Relaxed structures from a DFT study of the reaction SiH2(g) + Cl* → SiH2Cl* (insertion in a surface bond) at a surface Si atom that is rebonded to a step on Cl-covered Si(001)-2×1 with rebonded SB steps

They can include metastable forms and reference structures, such as a clean host or a free molecule. Learned potentials proposed many of the starting structures, and made any amorphous part.

A slab (Cl28H66Si205), relaxed in r2SCAN+rVV10 with the first 128 atoms held:
299
Lattice="15.3748 0 0 0 30.7495 0 0 0 25" pbc="T T F"
H 1.922 0.789 6
H 5.766 0.789 6
H 9.609 0.789 6
H 13.453 0.789 6
H 1.922 3.055 6
H 5.766 3.055 6
H 9.609 3.055 6
H 13.453 3.055 6
H 1.922 4.633 6
H 5.766 4.633 6
H 9.609 4.633 6
H 13.453 4.633 6
H 1.922 6.899 6
H 5.766 6.899 6
H 9.609 6.899 6
H 13.453 6.899 6
H 1.922 8.476 6
H 5.766 8.476 6
H 9.609 8.476 6
H 13.453 8.476 6
H 1.922 10.742 6
H 5.766 10.742 6
H 9.609 10.742 6
H 13.453 10.742 6
H 1.922 12.32 6
H 5.766 12.32 6
H 9.609 12.32 6
H 13.453 12.32 6
H 1.922 14.586 6
H 5.766 14.586 6
H 9.609 14.586 6
H 13.453 14.586 6
H 1.922 16.164 6
H 5.766 16.164 6
H 9.609 16.164 6
H 13.453 16.164 6
H 1.922 18.43 6
H 5.766 18.43 6
H 9.609 18.43 6
H 13.453 18.43 6
H 1.922 20.007 6
H 5.766 20.007 6
H 9.609 20.007 6
H 13.453 20.007 6
H 1.922 22.273 6
H 5.766 22.273 6
H 9.609 22.273 6
H 13.453 22.273 6
H 1.922 23.851 6
H 5.766 23.851 6
H 9.609 23.851 6
H 13.453 23.851 6
H 1.922 26.117 6
H 5.766 26.117 6
H 9.609 26.117 6
H 13.453 26.117 6
H 1.922 27.695 6
H 5.766 27.695 6
H 9.609 27.695 6
H 13.453 27.695 6
H 1.922 29.961 6
H 5.766 29.961 6
H 9.609 29.961 6
H 13.453 29.961 6
Si 1.922 1.922 6.968
Si 5.766 1.922 6.968
Si 9.609 1.922 6.968
Si 13.453 1.922 6.968
Si 1.922 5.766 6.968
Si 5.766 5.766 6.968
Si 9.609 5.766 6.968
Si 13.453 5.766 6.968
Si 1.922 9.609 6.968
Si 5.766 9.609 6.968
Si 9.609 9.609 6.968
Si 13.453 9.609 6.968
Si 1.922 13.453 6.968
Si 5.766 13.453 6.968
Si 9.609 13.453 6.968
Si 13.453 13.453 6.968
Si 1.922 17.297 6.968
Si 5.766 17.297 6.968
Si 9.609 17.297 6.968
Si 13.453 17.297 6.968
Si 1.922 21.14 6.968
Si 5.766 21.14 6.968
Si 9.609 21.14 6.968
Si 13.453 21.14 6.968
Si 1.922 24.984 6.968
Si 5.766 24.984 6.968
Si 9.609 24.984 6.968
Si 13.453 24.984 6.968
Si 1.922 28.828 6.968
Si 5.766 28.828 6.968
Si 9.609 28.828 6.968
Si 13.453 28.828 6.968
Si 0 1.922 8.327
Si 3.844 1.922 8.327
Si 7.687 1.922 8.327
Si 11.531 1.922 8.327
Si 0 5.766 8.327
Si 3.844 5.766 8.327
Si 7.687 5.766 8.327
Si 11.531 5.766 8.327
Si 0 9.609 8.327
Si 3.844 9.609 8.327
Si 7.687 9.609 8.327
Si 11.531 9.609 8.327
Si 0 13.453 8.327
Si 3.844 13.453 8.327
Si 7.687 13.453 8.327
Si 11.531 13.453 8.327
Si 0 17.297 8.327
Si 3.844 17.297 8.327
Si 7.687 17.297 8.327
Si 11.531 17.297 8.327
Si 0 21.14 8.327
Si 3.844 21.14 8.327
Si 7.687 21.14 8.327
Si 11.531 21.14 8.327
Si 0 24.984 8.327
Si 3.844 24.984 8.327
Si 7.687 24.984 8.327
Si 11.531 24.984 8.327
Si 0 28.828 8.327
Si 3.844 28.828 8.327
Si 7.687 28.828 8.327
Si 11.531 28.828 8.327
Si 0 3.844 9.633
Si 3.843 3.844 9.632
Si 7.687 3.844 9.632
Si 11.532 3.844 9.632
Si 3.86 11.527 9.618
Si 7.671 11.528 9.621
Si 11.547 11.527 9.618
Si 15.358 11.528 9.62
Si 3.86 26.909 9.619
Si 7.671 26.909 9.619
Si 11.547 26.909 9.619
Si 15.358 26.909 9.619
Si 3.865 15.382 9.666
Si 7.663 15.381 9.669
Si 11.559 15.382 9.666
Si 15.351 15.381 9.67
Si 3.876 19.218 9.708
Si 7.655 19.218 9.708
Si 11.563 19.218 9.709
Si 15.342 19.218 9.709
Si 3.868 23.056 9.669
Si 7.663 23.056 9.669
Si 11.555 23.056 9.669
Si 15.35 23.056 9.669
Si 3.849 7.721 9.793
Si 7.685 7.72 9.791
Si 11.53 7.721 9.793
Si 15.373 7.719 9.789
Si 3.845 30.717 9.787
Si 7.686 30.717 9.788
Si 11.534 30.717 9.787
Si 15.373 30.717 9.789
Si 1.922 11.515 10.885
Si 9.611 11.512 10.885
Si 9.615 15.394 10.947
Si 1.922 26.921 10.885
Si 9.609 26.921 10.885
Si 1.922 3.843 10.953
Si 5.765 3.843 10.953
Si 9.61 3.843 10.952
Si 13.453 3.843 10.954
Si 5.763 11.584 10.958
Si 13.452 11.586 10.958
Si 1.922 15.388 10.955
Si 1.922 19.218 11.003
Si 9.609 19.219 11.003
Si 1.922 23.047 10.954
Si 9.609 23.047 10.954
Si 5.765 26.849 10.957
Si 13.453 26.85 10.957
Si 5.76 15.434 11.064
Si 13.453 15.428 11.072
Si 5.765 23.007 11.071
Si 13.453 23.007 11.071
Si 1.922 7.766 11.225
Si 5.77 7.787 11.243
Si 9.604 7.77 11.233
Si 13.452 7.783 11.235
Si 5.765 19.219 11.167
Si 13.452 19.218 11.168
Si 5.764 30.649 11.231
Si 1.922 30.67 11.224
Si 9.611 30.667 11.221
Si 13.453 30.652 11.234
Si 1.924 13.416 12.188
Si 9.625 13.422 12.171
Si 1.922 25.019 12.186
Si 9.609 25.018 12.186
Si 5.753 13.48 12.328
Si 13.452 13.473 12.344
Si 1.922 17.275 12.309
Si 9.61 17.276 12.308
Si 1.922 21.16 12.308
Si 9.609 21.161 12.309
Si 5.765 24.962 12.342
Si 13.453 24.961 12.342
Si 1.922 1.991 12.424
Si 5.762 1.98 12.416
Si 9.613 1.986 12.418
Si 13.453 1.985 12.423
Si 1.923 5.695 12.425
Si 5.767 5.699 12.426
Si 9.608 5.693 12.427
Si 13.452 5.701 12.424
Si 1.921 9.845 12.524
Si 9.599 9.853 12.539
Si 13.454 9.872 12.548
Si 5.765 17.275 12.546
Si 13.452 17.274 12.548
Si 5.765 21.162 12.547
Si 13.453 21.162 12.547
Si 1.922 28.591 12.524
Si 5.765 28.562 12.547
Si 9.609 28.59 12.523
Si 13.453 28.563 12.547
Si 5.776 9.882 12.562
Si 7.74 13.15 13.537
Si -0.001 2.63 13.632
Si 3.846 2.628 13.632
Si 7.686 2.611 13.62
Si 11.532 2.628 13.631
Si 7.686 5.032 13.629
Si -0.001 5.057 13.632
Si 3.846 5.055 13.633
Si 11.532 5.055 13.633
Si 0.052 13.131 13.583
Si 3.792 13.129 13.588
Si 11.48 13.128 13.588
Si 0.052 25.305 13.582
Si 3.791 25.305 13.582
Si 7.739 25.305 13.582
Si 11.479 25.305 13.583
Si 0.02 10.628 13.736
Si 3.826 10.621 13.735
Si 11.511 10.621 13.733
Si 0.019 27.809 13.735
Si 3.824 27.809 13.735
Si 7.707 27.809 13.735
Si 11.512 27.808 13.735
Si 7.707 10.652 13.762
Si 0.104 17.18 13.801
Si 3.739 17.18 13.802
Si 7.791 17.181 13.799
Si 11.426 17.178 13.803
Si 0.104 21.256 13.801
Si 3.739 21.257 13.801
Si 7.791 21.257 13.801
Si 11.426 21.256 13.801
Si 0.701 15.065 14.904
Si 3.142 15.065 14.905
Si 8.381 15.06 14.887
Si 10.821 15.064 14.903
Si 0.701 23.371 14.904
Si 3.142 23.371 14.904
Si 8.389 23.371 14.904
Si 10.829 23.371 14.904
Si 0.705 19.218 14.977
Si 3.138 19.218 14.978
Si 8.392 19.218 14.976
Si 10.824 19.218 14.978
Cl 7.687 1.886 15.549
Cl 0 1.918 15.567
Cl 3.846 1.91 15.563
Cl 11.529 1.91 15.563
Cl 7.689 5.695 15.577
Cl 0 5.771 15.566
Cl 3.847 5.771 15.566
Cl 11.529 5.771 15.566
Cl 0.018 9.939 15.682
Cl 3.839 9.896 15.672
Cl 11.491 9.889 15.668
Cl 0.018 28.501 15.68
Cl 3.826 28.501 15.679
Cl 7.705 28.499 15.68
Cl 11.513 28.501 15.679
Si 7.686 10.689 16.096
H 8.898 11.435 16.512
H 6.482 11.472 16.469
Cl 7.711 15.053 16.84
Cl 0.038 15.09 16.857
Cl 3.8 15.088 16.86
Cl 11.468 15.085 16.862
Cl 0.034 19.218 16.927
Cl 3.808 19.219 16.928
Cl 7.721 19.213 16.926
Cl 11.493 19.218 16.929
Cl 0.042 23.346 16.858
Cl 3.802 23.346 16.858
Cl 7.729 23.346 16.858
Cl 11.488 23.346 16.858
Cl 7.637 8.886 17.068

A slab (Cl28H66Si205), relaxed in r2SCAN+rVV10 with the first 128 atoms held:
299
Lattice="15.3748 0 0 0 30.7495 0 0 0 25" pbc="T T F"
H 1.922 0.789 6
H 5.766 0.789 6
H 9.609 0.789 6
H 13.453 0.789 6
H 1.922 3.055 6
H 5.766 3.055 6
H 9.609 3.055 6
H 13.453 3.055 6
H 1.922 4.633 6
H 5.766 4.633 6
H 9.609 4.633 6
H 13.453 4.633 6
H 1.922 6.899 6
H 5.766 6.899 6
H 9.609 6.899 6
H 13.453 6.899 6
H 1.922 8.476 6
H 5.766 8.476 6
H 9.609 8.476 6
H 13.453 8.476 6
H 1.922 10.742 6
H 5.766 10.742 6
H 9.609 10.742 6
H 13.453 10.742 6
H 1.922 12.32 6
H 5.766 12.32 6
H 9.609 12.32 6
H 13.453 12.32 6
H 1.922 14.586 6
H 5.766 14.586 6
H 9.609 14.586 6
H 13.453 14.586 6
H 1.922 16.164 6
H 5.766 16.164 6
H 9.609 16.164 6
H 13.453 16.164 6
H 1.922 18.43 6
H 5.766 18.43 6
H 9.609 18.43 6
H 13.453 18.43 6
H 1.922 20.007 6
H 5.766 20.007 6
H 9.609 20.007 6
H 13.453 20.007 6
H 1.922 22.273 6
H 5.766 22.273 6
H 9.609 22.273 6
H 13.453 22.273 6
H 1.922 23.851 6
H 5.766 23.851 6
H 9.609 23.851 6
H 13.453 23.851 6
H 1.922 26.117 6
H 5.766 26.117 6
H 9.609 26.117 6
H 13.453 26.117 6
H 1.922 27.695 6
H 5.766 27.695 6
H 9.609 27.695 6
H 13.453 27.695 6
H 1.922 29.961 6
H 5.766 29.961 6
H 9.609 29.961 6
H 13.453 29.961 6
Si 1.922 1.922 6.968
Si 5.766 1.922 6.968
Si 9.609 1.922 6.968
Si 13.453 1.922 6.968
Si 1.922 5.766 6.968
Si 5.766 5.766 6.968
Si 9.609 5.766 6.968
Si 13.453 5.766 6.968
Si 1.922 9.609 6.968
Si 5.766 9.609 6.968
Si 9.609 9.609 6.968
Si 13.453 9.609 6.968
Si 1.922 13.453 6.968
Si 5.766 13.453 6.968
Si 9.609 13.453 6.968
Si 13.453 13.453 6.968
Si 1.922 17.297 6.968
Si 5.766 17.297 6.968
Si 9.609 17.297 6.968
Si 13.453 17.297 6.968
Si 1.922 21.14 6.968
Si 5.766 21.14 6.968
Si 9.609 21.14 6.968
Si 13.453 21.14 6.968
Si 1.922 24.984 6.968
Si 5.766 24.984 6.968
Si 9.609 24.984 6.968
Si 13.453 24.984 6.968
Si 1.922 28.828 6.968
Si 5.766 28.828 6.968
Si 9.609 28.828 6.968
Si 13.453 28.828 6.968
Si 0 1.922 8.327
Si 3.844 1.922 8.327
Si 7.687 1.922 8.327
Si 11.531 1.922 8.327
Si 0 5.766 8.327
Si 3.844 5.766 8.327
Si 7.687 5.766 8.327
Si 11.531 5.766 8.327
Si 0 9.609 8.327
Si 3.844 9.609 8.327
Si 7.687 9.609 8.327
Si 11.531 9.609 8.327
Si 0 13.453 8.327
Si 3.844 13.453 8.327
Si 7.687 13.453 8.327
Si 11.531 13.453 8.327
Si 0 17.297 8.327
Si 3.844 17.297 8.327
Si 7.687 17.297 8.327
Si 11.531 17.297 8.327
Si 0 21.14 8.327
Si 3.844 21.14 8.327
Si 7.687 21.14 8.327
Si 11.531 21.14 8.327
Si 0 24.984 8.327
Si 3.844 24.984 8.327
Si 7.687 24.984 8.327
Si 11.531 24.984 8.327
Si 0 28.828 8.327
Si 3.844 28.828 8.327
Si 7.687 28.828 8.327
Si 11.531 28.828 8.327
Si 0 3.844 9.633
Si 3.843 3.844 9.632
Si 7.687 3.844 9.632
Si 11.531 3.844 9.632
Si 3.861 11.527 9.619
Si 7.671 11.528 9.621
Si 11.548 11.527 9.618
Si 15.359 11.528 9.62
Si 3.86 26.909 9.619
Si 7.671 26.909 9.619
Si 11.547 26.909 9.619
Si 15.358 26.909 9.619
Si 3.865 15.382 9.665
Si 7.663 15.381 9.669
Si 11.559 15.382 9.666
Si 15.351 15.381 9.67
Si 3.876 19.218 9.708
Si 7.655 19.218 9.708
Si 11.563 19.218 9.709
Si 15.342 19.218 9.709
Si 3.868 23.056 9.669
Si 7.663 23.056 9.669
Si 11.555 23.056 9.669
Si 15.35 23.056 9.669
Si 3.849 7.721 9.793
Si 7.686 7.72 9.791
Si 11.53 7.721 9.793
Si 15.373 7.719 9.789
Si 3.844 30.717 9.787
Si 7.686 30.717 9.788
Si 11.534 30.717 9.787
Si 15.373 30.717 9.789
Si 1.923 11.515 10.885
Si 9.612 11.513 10.884
Si 9.615 15.394 10.947
Si 1.922 26.921 10.885
Si 9.609 26.921 10.885
Si 1.922 3.843 10.953
Si 5.765 3.843 10.952
Si 9.61 3.843 10.952
Si 13.453 3.843 10.954
Si 5.764 11.583 10.959
Si 13.453 11.587 10.958
Si 1.922 15.388 10.955
Si 1.922 19.218 11.003
Si 9.609 19.219 11.003
Si 1.922 23.047 10.954
Si 9.609 23.047 10.954
Si 5.765 26.849 10.957
Si 13.453 26.85 10.957
Si 5.76 15.434 11.064
Si 13.453 15.428 11.072
Si 5.765 23.007 11.071
Si 13.453 23.007 11.071
Si 1.922 7.766 11.225
Si 5.77 7.787 11.243
Si 9.604 7.77 11.234
Si 13.453 7.783 11.235
Si 5.765 19.219 11.167
Si 13.452 19.218 11.168
Si 5.764 30.649 11.231
Si 1.922 30.67 11.224
Si 9.611 30.667 11.221
Si 13.453 30.652 11.234
Si 1.924 13.416 12.188
Si 9.625 13.422 12.171
Si 1.922 25.019 12.186
Si 9.609 25.018 12.186
Si 5.753 13.48 12.327
Si 13.452 13.473 12.344
Si 1.922 17.275 12.309
Si 9.61 17.276 12.308
Si 1.922 21.16 12.308
Si 9.609 21.161 12.309
Si 5.765 24.961 12.342
Si 13.453 24.961 12.342
Si 1.922 1.991 12.424
Si 5.762 1.98 12.416
Si 9.613 1.986 12.418
Si 13.453 1.985 12.423
Si 1.922 5.695 12.425
Si 5.767 5.699 12.425
Si 9.607 5.694 12.428
Si 13.452 5.701 12.424
Si 1.922 9.845 12.524
Si 9.6 9.855 12.537
Si 13.455 9.872 12.547
Si 5.764 17.275 12.546
Si 13.452 17.274 12.548
Si 5.765 21.162 12.547
Si 13.452 21.162 12.547
Si 1.921 28.591 12.523
Si 5.765 28.562 12.547
Si 9.609 28.59 12.523
Si 13.453 28.563 12.547
Si 5.777 9.881 12.564
Si 7.738 13.15 13.537
Si -0.001 2.63 13.632
Si 3.846 2.628 13.631
Si 7.686 2.611 13.62
Si 11.532 2.629 13.631
Si 7.685 5.032 13.629
Si 3.846 5.055 13.633
Si 11.531 5.055 13.633
Si 15.373 5.057 13.633
Si 0.052 13.131 13.582
Si 3.792 13.129 13.588
Si 11.48 13.128 13.588
Si 0.052 25.305 13.583
Si 3.791 25.305 13.582
Si 7.739 25.305 13.582
Si 11.479 25.305 13.583
Si 0.02 10.628 13.736
Si 3.827 10.621 13.735
Si 11.512 10.621 13.732
Si 0.019 27.809 13.735
Si 3.824 27.808 13.735
Si 7.706 27.809 13.735
Si 11.512 27.808 13.735
Si 7.709 10.652 13.762
Si 0.104 17.18 13.801
Si 3.739 17.18 13.802
Si 7.791 17.181 13.799
Si 11.425 17.178 13.803
Si 0.104 21.256 13.801
Si 3.739 21.257 13.801
Si 7.791 21.257 13.801
Si 11.426 21.256 13.801
Si 0.701 15.065 14.904
Si 3.142 15.066 14.905
Si 8.381 15.06 14.887
Si 10.821 15.063 14.903
Si 0.701 23.371 14.904
Si 3.142 23.371 14.904
Si 8.389 23.371 14.904
Si 10.829 23.371 14.904
Si 0.705 19.218 14.978
Si 3.137 19.218 14.978
Si 8.392 19.218 14.976
Si 10.824 19.218 14.978
Cl 7.687 1.886 15.549
Cl 0 1.915 15.565
Cl 3.845 1.91 15.563
Cl 11.529 1.91 15.563
Cl 7.683 5.694 15.578
Cl 0 5.772 15.565
Cl 3.845 5.771 15.566
Cl 11.528 5.773 15.566
Cl 0.018 9.938 15.681
Cl 3.84 9.897 15.673
Cl 11.494 9.89 15.667
Cl 0.018 28.501 15.68
Cl 3.826 28.501 15.679
Cl 7.705 28.499 15.68
Cl 11.513 28.501 15.679
Si 7.733 10.686 16.097
H 6.507 11.412 16.51
H 8.923 11.488 16.476
Cl 7.71 15.053 16.84
Cl 0.038 15.09 16.857
Cl 3.799 15.088 16.86
Cl 11.467 15.084 16.862
Cl 0.034 19.218 16.928
Cl 3.807 19.219 16.928
Cl 7.72 19.213 16.926
Cl 11.493 19.218 16.929
Cl 0.042 23.346 16.858
Cl 3.801 23.346 16.858
Cl 7.729 23.346 16.858
Cl 11.488 23.346 16.858
Cl 7.802 8.882 17.066
